Computed properties of Ti5Ir7 (P-3m1)

This crystal was modelled from Ti5Co7 (P-3m1; itself a constructed crystal) by replacing Co by Ir.

How was it computed?
The geometry is from PBEsol (VASP, 500 eV cutoff) under symmetry constraints. Values from the machine-learned potential SevenNet-l3i5 follow a separate relaxation.

Computing times, on virtual CPUs of a shared Intel Xeon server
Method | k-points | One run
PBEsol (VASP) | 8×8×4 | not given
r2SCAN (VASP) | 8×8×4 | not given
r2SCAN-L (VASP) | 8×8×4 | not given
SevenNet-l3i5 | n/a | under 1 s on 1 CPU
PBEsol+DMFT (w2dynamics) | 8×8×4 | 12 min on 16 CPUs
One run is the wall time to compute the 12-atom cell from scratch, at fixed geometry with those k-points, plus any analysis of its bands, orbitals and charges, which differs between methods. DMFT's k-points and times are for primitive cells, which can have fewer atoms, and one run covers its bands and all the iterations of its loop.

A machine-learned potential finds that this structure, once disturbed, distorts and gains at least 45 meV per atom. The density of states is a broadened average over interpolated bands, and can be 20% or more from the value at the Fermi level itself.

What does the calculation predict?
Method | Formation energy (eV/atom) | Volume per atom (Å³) | Density of states within 0.4 eV of E_F (states/eV per atom)
PBEsol | −0.549 | 15.46 | 1.16
SevenNet-l3i5 | −0.584 | 15.90 | n/a

It has no band gap in PBEsol, and the states at the Fermi level are mainly Ti d and Ir d. Dynamical mean-field theory (PBEsol+DMFT in w2dynamics; U = 3.7 eV and J = 0.57 eV on Ti d) describes the paramagnet at 600 K. Such results depend on U and J. The paramagnet is a Fermi liquid. It has a mass enhancement of 1.2 and no large unscreened d moment.

What is known of its stability?
At 0 K, SevenNet-l3i5 finds it unstable, with imaginary vibration at the zone centre (down to 53i cm⁻¹).

Where are the atoms?
The crystal is trigonal (P-3m1). Its primitive cell in extended XYZ format, in Å:
12
Lattice="5.1825 0 0 -2.5912 4.4882 0 0 0 7.9748" pbc="T T T"
Ti 0 0 0
Ti 0 2.992 0.593
Ti 2.591 1.496 7.382
Ti 0 2.992 3.488
Ti 2.591 1.496 4.487
Ir 0 0 3.987
Ir -1.249 3.713 6.02
Ir 3.84 0.775 1.955
Ir 0 1.55 6.02
Ir 2.591 2.938 1.955
Ir 1.249 3.713 6.02
Ir 1.342 0.775 1.955